Relaxed structures: C2/c BiVO4(11-1) on I41/a CaWO4(101)

1 cell of BiVO4(11-1) on 1 of CaWO4(101), with [101] along [010]; the film is strained by +2.0% and −1.8% in the plane and −0.1% along its normal. The learned potential PET-MAD placed the film on the substrate, for up to three pairs of terminations. DFT then relaxed up to 6 Å on each side of the interface, with the rest of the substrate held and the rest of the film rigid, and the same atoms of each slab alone.

The interface (8 Bi, 8 Ca, 64 O, 8 V and 8 W atoms), relaxed in r2SCAN+rVV10:
96
Lattice="5.2217 0 0 2.6108 6.2051 0 0 0 50.4" pbc="T T F"
O 6.751 5.567 6.924
Ca 2.673 1.134 7.345
O 3.264 3.325 7.354
O 5.958 2.44 7.843
W 2.572 4.766 8.113
O 3.961 5.862 8.452
O 3.99 0.955 9.176
W 5.245 2.209 9.442
O 6.939 4.371 9.662
O 4.38 3.603 10.163
O 1.319 1.637 10.539
Ca 5.219 5.795 10.605
O 3.966 1.261 11.841
Ca 2.609 3.281 11.765
O 3.429 5.5 12.245
O 6.04 4.721 12.606
W 5.222 0.712 12.976
O 1.26 1.944 13.307
O 3.962 3.133 13.83
W 5.222 4.364 14.16
O 4.403 0.355 14.53
O 4.404 5.781 14.892
Ca 2.611 1.811 15.345
O 6.481 3.821 15.314
Ca 2.611 5.463 16.529
O 3.962 3.452 16.559
O 0.818 1.492 16.982
O 3.429 0.713 17.343
W 5.222 2.909 17.713
O 6.481 4.141 18.044
O 3.962 5.33 18.567
W 2.611 0.356 18.897
O 4.404 2.552 19.267
O 1.793 1.773 19.629
Ca 2.607 4.005 20.077
O 6.477 6.019 20.051
Ca 5.222 1.444 21.272
O 3.962 5.645 21.297
O 6.018 3.683 21.723
O 3.398 2.881 22.059
W 5.219 5.106 22.45
O 3.881 0.107 22.789
O 1.37 1.288 23.325
W 2.628 2.519 23.629
O 4.395 4.733 23.997
O 1.811 3.933 24.373
O 3.942 2 24.726
Ca 2.628 6.185 24.898
O 1.435 1.586 26.092
Bi 5.237 3.618 26.137
O 5.95 5.843 26.402
O 3.338 4.902 26.814
V 2.644 1.005 27.155
O 3.963 2.095 27.467
O 6.548 3.494 28.077
V 2.641 4.596 28.347
O 1.897 0.678 28.689
O 7.131 5.951 29.139
O 3.916 4.063 29.359
Bi 5.272 1.953 29.522
Bi 5.266 5.614 30.666
O 6.627 3.537 30.828
O 3.398 1.64 31.059
O 0.8 0.732 31.454
V 2.668 2.992 31.848
O 3.951 4.106 32.12
O 6.613 5.502 32.725
V 5.285 0.409 32.996
O 1.932 2.669 33.39
O 4.54 1.757 33.793
O 3.947 6.077 34.022
Bi 5.286 3.99 34.179
Bi 2.668 1.44 35.333
O 6.619 5.558 35.492
O 3.416 3.672 35.72
O 6.023 2.76 36.123
V 2.67 5.02 36.517
O 3.953 6.133 36.788
O 4.003 1.325 37.394
V 5.287 2.437 37.665
O 7.155 4.697 38.059
O 4.541 3.785 38.462
O 1.313 1.87 38.68
Bi 5.282 5.962 38.839
Bi 2.644 3.475 40.018
O 4.145 1.39 40.121
O 3.414 5.626 40.387
O 6.027 4.631 40.855
V 5.336 0.812 41.156
O 1.546 1.844 41.442
O 3.775 3.362 42.128
V 5.21 4.384 42.404
O 4.57 0.641 42.645
O 4.675 5.839 43.091
Bi 2.68 1.762 43.273
O 6.182 3.593 43.475

The strained slab of C2/c BiVO4(11-1) alone (8 Bi, 32 O and 8 V atoms), relaxed in r2SCAN+rVV10:
48
Lattice="5.2217 0 0 2.6108 6.2051 0 0 0 30.72" pbc="T T F"
O 1.758 1.829 6.648
Bi 5.246 3.646 6.85
O 5.867 5.779 7.036
O 3.361 4.771 7.47
V 2.732 1.034 7.719
O 4.177 2.049 7.987
O 6.377 3.575 8.675
V 2.598 4.599 8.964
O 1.91 0.806 9.267
O 7.136 5.995 9.732
O 3.796 4.023 9.994
Bi 5.308 1.94 10.104
Bi 5.273 5.641 11.29
O 6.632 3.545 11.429
O 3.376 1.607 11.706
O 0.797 0.728 12.059
V 2.665 2.988 12.453
O 3.948 4.101 12.724
O 6.61 5.498 13.33
V 5.282 0.405 13.601
O 1.929 2.665 13.995
O 4.537 1.753 14.398
O 3.944 6.072 14.627
Bi 5.283 3.986 14.784
Bi 2.665 1.435 15.938
O 6.615 5.553 16.096
O 3.413 3.668 16.325
O 6.02 2.755 16.728
V 2.667 5.016 17.122
O 3.949 6.129 17.393
O 4 1.32 17.999
V 5.284 2.433 18.27
O 7.152 4.693 18.664
O 4.538 3.781 19.066
O 1.31 1.866 19.285
Bi 5.279 5.957 19.444
Bi 2.641 3.471 20.622
O 4.142 1.385 20.726
O 3.411 5.621 20.992
O 6.024 4.626 21.46
V 5.332 0.808 21.761
O 1.543 1.839 22.047
O 3.772 3.357 22.732
V 5.207 4.379 23.009
O 4.567 0.636 23.25
O 4.672 5.834 23.696
Bi 2.677 1.758 23.877
O 6.179 3.588 24.08
